Relaxed structures: Im-3m Cs(110) on P63/mmc V2AlC(0001)

5 cells of Cs(110) on 18 of V2AlC(0001), with [1-1-3] along [01-10]; the film is strained by −0.8% and −2.8% in the plane and +1.5% along its normal. The learned potential PET-MAD placed the film on the substrate, for up to three pairs of terminations. DFT then relaxed up to 6 Å on each side of the interface, with the rest of the substrate held and the rest of the film rigid, and the same atoms of each slab alone.

The interface (Al36C36Cs15V72), relaxed in r2SCAN+rVV10:
159
Lattice="-8.6392 -4.9878 0 4.3196 -12.4696 0 0 0 38.4" pbc="T T F"
Al -4.318 -15.791 7.639
Al -1.438 -15.791 7.639
Al -5.758 -13.297 7.639
Al -2.878 -13.297 7.639
Al 0.001 -13.297 7.639
Al 2.881 -13.297 7.639
Al -4.318 -10.803 7.639
Al -1.438 -10.803 7.639
Al 1.441 -10.803 7.639
Al -5.758 -8.309 7.639
Al -2.878 -8.309 7.639
Al 0.001 -8.309 7.639
Al -7.198 -5.815 7.639
Al -4.318 -5.815 7.639
Al -1.438 -5.815 7.639
Al 1.441 -5.815 7.639
Al -2.878 -3.321 7.639
Al 0.001 -3.321 7.639
V -4.319 -14.13 9.843
V -1.439 -14.13 9.843
V -5.759 -11.636 9.843
V -2.879 -11.636 9.843
V 0.001 -11.636 9.843
V 2.881 -11.636 9.843
V -7.199 -9.143 9.843
V -4.319 -9.143 9.843
V -1.439 -9.143 9.843
V 1.441 -9.143 9.843
V -5.759 -6.649 9.843
V -2.879 -6.649 9.843
V 0.001 -6.649 9.843
V -7.199 -4.155 9.843
V -4.319 -4.155 9.843
V -1.439 -4.155 9.843
V -2.879 -1.661 9.843
V 0.001 -1.661 9.843
C -4.32 -17.454 10.967
C -2.88 -14.96 10.967
C 0 -14.96 10.967
C -4.32 -12.466 10.967
C -1.44 -12.466 10.967
C 1.44 -12.466 10.967
C -5.759 -9.972 10.967
C -2.88 -9.972 10.967
C 0 -9.972 10.967
C 2.88 -9.972 10.967
C -7.199 -7.478 10.967
C -4.319 -7.478 10.967
C -1.44 -7.478 10.967
C 1.44 -7.478 10.967
C -5.759 -4.984 10.967
C -2.88 -4.984 10.967
C 0 -4.984 10.967
C -1.44 -2.49 10.967
V -4.319 -15.792 12.099
V -1.44 -15.792 12.099
V -5.759 -13.298 12.099
V -2.879 -13.298 12.099
V 0 -13.298 12.099
V 2.88 -13.298 12.099
V -4.319 -10.804 12.099
V -1.44 -10.804 12.099
V 1.44 -10.804 12.099
V -5.759 -8.31 12.099
V -2.879 -8.31 12.099
V 0 -8.31 12.099
V -7.199 -5.816 12.099
V -4.319 -5.816 12.099
V -1.44 -5.817 12.099
V 1.44 -5.816 12.099
V -2.879 -3.323 12.099
V 0 -3.323 12.099
Al -4.32 -14.132 14.247
Al -1.44 -14.132 14.247
Al -5.759 -11.638 14.247
Al -2.88 -11.638 14.247
Al 0 -11.638 14.247
Al 2.88 -11.638 14.247
Al -4.32 -9.144 14.247
Al -1.44 -9.144 14.247
Al 1.44 -9.144 14.247
Al -5.76 -6.651 14.247
Al -2.88 -6.651 14.247
Al 0 -6.651 14.247
Al -7.199 -4.157 14.247
Al -4.32 -4.156 14.247
Al -1.44 -4.157 14.247
Al 1.44 -4.157 14.247
Al -2.88 -1.663 14.247
Al 0 -1.663 14.247
V -4.317 -15.796 16.411
V -1.444 -15.795 16.413
V -2.88 -13.306 16.414
V -0.003 -13.302 16.409
V -4.322 -10.807 16.414
V -1.438 -10.808 16.413
V 1.437 -10.807 16.412
V -5.761 -8.317 16.412
V -2.88 -8.315 16.411
V -0.002 -8.316 16.412
V 2.88 -8.314 16.407
V -7.202 -5.822 16.411
V -4.32 -5.824 16.41
V -1.443 -5.822 16.413
V 1.441 -5.82 16.411
V -2.881 -3.327 16.408
V -0.001 -3.327 16.412
V -1.439 -0.834 16.411
C -0.003 -14.963 17.547
C 1.438 -12.468 17.549
C 2.88 -9.973 17.545
C 1.443 -7.483 17.546
C -2.88 -14.965 17.568
C -4.323 -12.47 17.552
C -1.435 -12.471 17.552
C -5.76 -9.975 17.564
C -2.88 -9.972 17.551
C 0 -9.976 17.564
C -7.204 -7.484 17.553
C -4.318 -7.484 17.552
C -1.445 -7.483 17.556
C -8.636 -4.989 17.552
C -5.761 -4.985 17.55
C -2.881 -4.989 17.554
C 0 -4.985 17.55
C -1.44 -2.495 17.554
V -4.326 -14.127 18.623
V -1.434 -14.126 18.628
V 1.438 -14.129 18.612
V -5.76 -11.641 18.628
V -2.876 -11.637 18.604
V 0.005 -11.641 18.631
V 2.883 -11.635 18.606
V -4.314 -9.14 18.626
V -1.444 -9.14 18.627
V 1.447 -9.138 18.622
V -5.759 -6.649 18.605
V -2.883 -6.648 18.633
V 0.005 -6.648 18.603
V -7.199 -4.163 18.631
V -4.319 -4.153 18.616
V -1.44 -4.155 18.623
V 1.435 -4.154 18.627
V -0.001 -1.659 18.631
Cs -2.754 -11.646 21.907
Cs 3.038 -11.215 21.893
Cs -5.872 -7.075 21.896
Cs 0.143 -6.851 21.894
Cs -3.217 -3.072 21.963
Cs -5.585 -12.398 26.473
Cs 0.463 -11.899 26.473
Cs -2.993 -7.909 26.473
Cs -6.449 -3.918 26.473
Cs -0.401 -3.42 26.473
Cs -2.56 -12.149 30.89
Cs 3.487 -11.651 30.89
Cs -6.016 -8.159 30.89
Cs 0.032 -7.66 30.89
Cs -3.424 -3.67 30.89

The strained slab of Im-3m Cs(110) alone (Cs15), relaxed in r2SCAN+rVV10:
15
Lattice="-8.6392 -4.9878 0 4.3196 -12.4696 0 0 0 22.4" pbc="T T F"
Cs -2.475 -12.273 6.782
Cs 3.562 -11.776 6.769
Cs -5.939 -8.282 6.772
Cs 0.112 -7.783 6.775
Cs -3.341 -3.796 6.783
Cs -5.526 -12.63 11.214
Cs 0.522 -12.131 11.214
Cs -2.934 -8.141 11.214
Cs -6.39 -4.151 11.214
Cs -0.342 -3.652 11.214
Cs -2.501 -12.382 15.631
Cs 3.547 -11.883 15.631
Cs -5.956 -8.392 15.631
Cs 0.091 -7.893 15.631
Cs -3.365 -3.903 15.631

The interface (Al36C36Cs15V72), relaxed in r2SCAN+rVV10:
159
Lattice="-8.6392 -4.9878 0 4.3196 -12.4696 0 0 0 36" pbc="T T F"
V -4.321 -15.796 6.507
V -2.881 -13.302 6.507
V -0.001 -13.302 6.507
V -4.321 -10.809 6.507
V -1.441 -10.809 6.507
V 1.439 -10.809 6.507
V -5.761 -8.315 6.507
V -2.881 -8.315 6.507
V -0.001 -8.315 6.507
V 2.879 -8.315 6.507
V -7.2 -5.821 6.507
V -4.321 -5.821 6.507
V -1.441 -5.821 6.507
V 1.439 -5.821 6.507
V -5.761 -3.327 6.507
V -2.881 -3.327 6.507
V -0.001 -3.327 6.507
V -1.441 -0.833 6.507
C -2.879 -14.964 7.571
C -4.319 -12.47 7.571
C -1.44 -12.47 7.571
C 1.44 -12.47 7.571
C -5.759 -9.976 7.571
C -2.879 -9.976 7.571
C 0 -9.976 7.571
C 2.88 -9.976 7.571
C -7.199 -7.482 7.571
C -4.319 -7.482 7.571
C -1.44 -7.482 7.571
C 1.44 -7.482 7.571
C -5.759 -4.988 7.571
C -2.879 -4.989 7.571
C 0 -4.989 7.571
C -4.319 -2.495 7.571
C -1.44 -2.495 7.571
C 0 -0.001 7.571
V -4.317 -14.133 8.706
V -1.438 -14.133 8.706
V -5.757 -11.639 8.706
V -2.877 -11.639 8.706
V 0.002 -11.639 8.706
V 2.882 -11.639 8.706
V -7.197 -9.145 8.706
V -4.317 -9.145 8.706
V -1.438 -9.145 8.706
V 1.442 -9.145 8.706
V -5.757 -6.651 8.706
V -2.877 -6.651 8.706
V 0.002 -6.651 8.706
V -7.197 -4.157 8.706
V -4.317 -4.157 8.706
V -1.438 -4.157 8.706
V -2.877 -1.663 8.706
V 0.002 -1.663 8.706
Al -4.32 -15.795 10.857
Al -2.88 -13.301 10.857
Al 0 -13.301 10.857
Al -4.32 -10.807 10.857
Al -1.44 -10.807 10.857
Al 1.44 -10.807 10.857
Al -5.759 -8.313 10.857
Al -2.88 -8.313 10.857
Al 0 -8.313 10.857
Al 2.88 -8.313 10.857
Al -7.199 -5.819 10.857
Al -4.32 -5.819 10.857
Al -1.44 -5.819 10.857
Al 1.44 -5.819 10.857
Al -5.759 -3.325 10.857
Al -2.88 -3.325 10.857
Al 0 -3.325 10.857
Al -1.44 -0.831 10.857
V -4.324 -14.134 12.998
V -1.439 -14.135 12.998
V -5.76 -11.642 12.996
V -2.882 -11.64 12.999
V -0.001 -11.642 12.997
V 2.877 -11.639 12.999
V -4.319 -9.145 12.998
V -1.443 -9.145 12.998
V 1.441 -9.146 12.998
V -5.763 -6.654 12.999
V -2.88 -6.654 12.997
V -0.003 -6.653 12.999
V -7.2 -4.159 12.997
V -4.322 -4.156 12.998
V -1.44 -4.158 12.997
V 1.437 -4.156 12.998
V -2.884 -1.665 12.999
V 0.001 -1.666 12.998
C -2.878 -14.965 14.122
C -4.321 -12.469 14.128
C -1.44 -12.47 14.126
C 1.439 -12.469 14.128
C -5.758 -9.973 14.12
C -2.878 -9.975 14.129
C 0.001 -9.975 14.121
C 2.881 -9.975 14.133
C -7.199 -7.481 14.134
C -4.318 -7.485 14.126
C -1.44 -7.481 14.131
C 1.44 -7.484 14.126
C -5.759 -4.988 14.127
C -2.88 -4.985 14.121
C 0.002 -4.988 14.127
C -4.319 -2.493 14.134
C -1.438 -2.497 14.123
C -0.001 0.001 14.124
V -2.878 -13.305 15.246
V -4.313 -5.821 15.242
V 1.45 -5.819 15.245
V -1.437 -0.836 15.244
V -4.31 -15.792 15.253
V -1.441 -15.794 15.258
V -5.758 -13.296 15.261
V 0.001 -13.294 15.259
V -4.321 -10.8 15.25
V -1.43 -10.805 15.25
V 1.438 -10.803 15.255
V -5.755 -8.313 15.257
V -2.878 -8.312 15.262
V 0.003 -8.316 15.251
V -7.2 -5.81 15.255
V -1.441 -5.811 15.252
V -2.872 -3.323 15.255
V 0.001 -3.326 15.261
Al 2.888 -11.663 17.329
Al -2.87 -11.643 17.321
Al 0.019 -6.639 17.333
Al -4.316 -4.195 17.348
Al -2.878 -16.613 17.445
Al -4.322 -14.134 17.414
Al -1.457 -14.119 17.408
Al 1.444 -14.12 17.397
Al -5.746 -11.623 17.419
Al 0.003 -11.627 17.435
Al -1.447 -9.166 17.412
Al -4.333 -9.143 17.434
Al 1.423 -9.139 17.421
Al -5.744 -6.628 17.367
Al -2.879 -6.638 17.407
Al -1.447 -4.151 17.443
Al 1.434 -4.196 17.386
Al -0.009 -1.652 17.399
Cs -3.199 -11.639 20.897
Cs 2.744 -11.149 20.896
Cs -6.746 -7.641 20.888
Cs -0.659 -7.119 20.89
Cs -4.18 -3.17 20.885
Cs -0.194 -12.193 25.336
Cs -3.65 -8.203 25.336
Cs 2.397 -7.704 25.336
Cs -7.106 -4.212 25.336
Cs -1.058 -3.713 25.336
Cs -3.217 -12.444 29.752
Cs 2.831 -11.945 29.752
Cs -6.672 -8.453 29.752
Cs -0.625 -7.955 29.752
Cs -4.081 -3.964 29.752
